Relaxed structures: V3C

Films of V3C were cut with (010) or (100) faces. Each has the bulk's composition, and bare surfaces. The in-plane lattice was held at the bulk's, and all atoms relaxed.

The (010) surface of V3C (Pnma), 9.8 Å film, relaxed in r2SCAN:
24
Lattice="4.8415 0 0 0 5.4659 0 0 0 22.0349" pbc="T T F"
V 3.281 0.69 6.646
V 3.981 3.423 6.646
V 0.787 0.194 7.618
V 1.634 2.926 7.618
C 4.663 1.992 7.824
C 2.599 4.724 7.824
V 3.169 1.059 8.92
V 4.093 3.792 8.92
V 0.761 1.865 9.759
V 1.66 4.598 9.759
C 2.17 0.805 11.017
V 3.206 2.636 11.017
C 0.251 3.538 11.017
V 4.056 5.369 11.017
V 0.761 1.865 12.276
V 1.66 4.598 12.276
V 3.169 1.059 13.115
V 4.093 3.792 13.115
C 4.663 1.992 14.211
C 2.599 4.724 14.211
V 0.787 0.194 14.417
V 1.634 2.926 14.417
V 3.281 0.69 15.389
V 3.981 3.423 15.389

The (010) surface of V3C (Pnma), 9.8 Å film, relaxed in PBEsol:
24
Lattice="4.7855 0 0 0 5.4513 0 0 0 22.0349" pbc="T T F"
V 3.167 0.855 6.657
V 4.011 3.58 6.657
V 0.756 0.163 7.619
V 1.636 2.888 7.619
C 4.566 2.001 7.831
C 2.612 4.727 7.831
V 3.127 1 8.97
V 4.051 3.725 8.97
V 0.743 1.81 9.745
V 1.65 4.535 9.745
C 2.12 0.747 11.017
V 3.139 2.595 11.017
C 0.272 3.472 11.017
V 4.039 5.321 11.017
V 0.743 1.81 12.29
V 1.65 4.535 12.29
V 3.127 1 13.065
V 4.051 3.725 13.065
C 4.566 2.001 14.204
C 2.612 4.727 14.204
V 0.756 0.163 14.416
V 1.636 2.888 14.416
V 3.167 0.855 15.378
V 4.011 3.58 15.378

The (010) surface of V3C (Pnma), 9.8 Å film, relaxed in r2SCAN+rVV10:
24
Lattice="4.8266 0 0 0 5.4564 0 0 0 22.0349" pbc="T T F"
V 3.255 0.715 6.645
V 3.985 3.443 6.645
V 0.779 0.186 7.618
V 1.634 2.915 7.618
C 4.642 1.991 7.825
C 2.598 4.719 7.825
V 3.155 1.05 8.93
V 4.085 3.778 8.93
V 0.754 1.852 9.756
V 1.659 4.581 9.756
C 2.156 0.795 11.017
V 3.19 2.629 11.017
C 0.257 3.523 11.017
V 4.05 5.357 11.017
V 0.754 1.852 12.278
V 1.659 4.581 12.278
V 3.155 1.05 13.105
V 4.085 3.778 13.105
C 4.642 1.991 14.21
C 2.598 4.719 14.21
V 0.779 0.186 14.417
V 1.634 2.915 14.417
V 3.255 0.715 15.39
V 3.985 3.443 15.39

The (100) surface of V3C (Pnma), 8.2 Å film, relaxed in r2SCAN:
24
Lattice="6.581 0 0 0 4.8415 0 0 0 20.3737" pbc="T T F"
V 0.297 4.524 6.549
V 2.994 4.524 6.549
C 4.936 0.205 6.924
V 1.645 1.88 7.362
V 4.936 3.051 7.614
C 1.645 4.648 8.14
V 3.657 0.699 8.506
V 6.215 0.699 8.506
V 0.361 3.162 9.16
V 2.929 3.162 9.16
C 4.936 2.111 9.527
V 1.645 0.838 10.009
V 4.936 4.003 10.364
C 1.645 2.73 10.847
V 3.652 1.68 11.214
V 6.22 1.68 11.214
V 0.366 4.143 11.867
V 2.924 4.143 11.867
C 4.936 0.193 12.234
V 1.645 1.79 12.76
V 4.936 2.961 13.011
C 1.645 4.637 13.45
V 3.587 0.317 13.825
V 6.284 0.317 13.825

The (100) surface of V3C (Pnma), 8.2 Å film, relaxed in PBEsol:
24
Lattice="6.5445 0 0 0 4.7855 0 0 0 20.3737" pbc="T T F"
V 0.299 4.439 6.567
V 2.974 4.439 6.567
C 4.908 0.2 6.945
V 1.636 1.832 7.372
V 4.908 2.968 7.604
C 1.636 4.592 8.156
V 3.637 0.69 8.51
V 6.18 0.69 8.51
V 0.369 3.126 9.17
V 2.904 3.126 9.17
C 4.908 2.09 9.52
V 1.636 0.812 10.01
V 4.908 3.973 10.364
C 1.636 2.695 10.853
V 3.641 1.659 11.203
V 6.176 1.659 11.203
V 0.365 4.096 11.864
V 2.907 4.096 11.864
C 4.908 0.194 12.218
V 1.636 1.817 12.77
V 4.908 2.954 13.001
C 1.636 4.585 13.429
V 3.571 0.347 13.807
V 6.246 0.347 13.807

The (100) surface of V3C (Pnma), 8.2 Å film, relaxed in r2SCAN+rVV10:
24
Lattice="6.572 0 0 0 4.8266 0 0 0 20.3737" pbc="T T F"
V 0.294 4.508 6.55
V 2.992 4.508 6.55
C 4.929 0.211 6.931
V 1.643 1.875 7.365
V 4.929 3.028 7.61
C 1.643 4.625 8.138
V 3.652 0.691 8.514
V 6.206 0.691 8.514
V 0.36 3.149 9.16
V 2.926 3.149 9.16
C 4.929 2.104 9.529
V 1.643 0.831 10.01
V 4.929 3.996 10.364
C 1.643 2.722 10.844
V 3.646 1.678 11.214
V 6.212 1.678 11.214
V 0.366 4.135 11.859
V 2.92 4.135 11.859
C 4.929 0.201 12.235
V 1.643 1.799 12.763
V 4.929 2.952 13.009
C 1.643 4.616 13.443
V 3.58 0.319 13.824
V 6.278 0.319 13.824
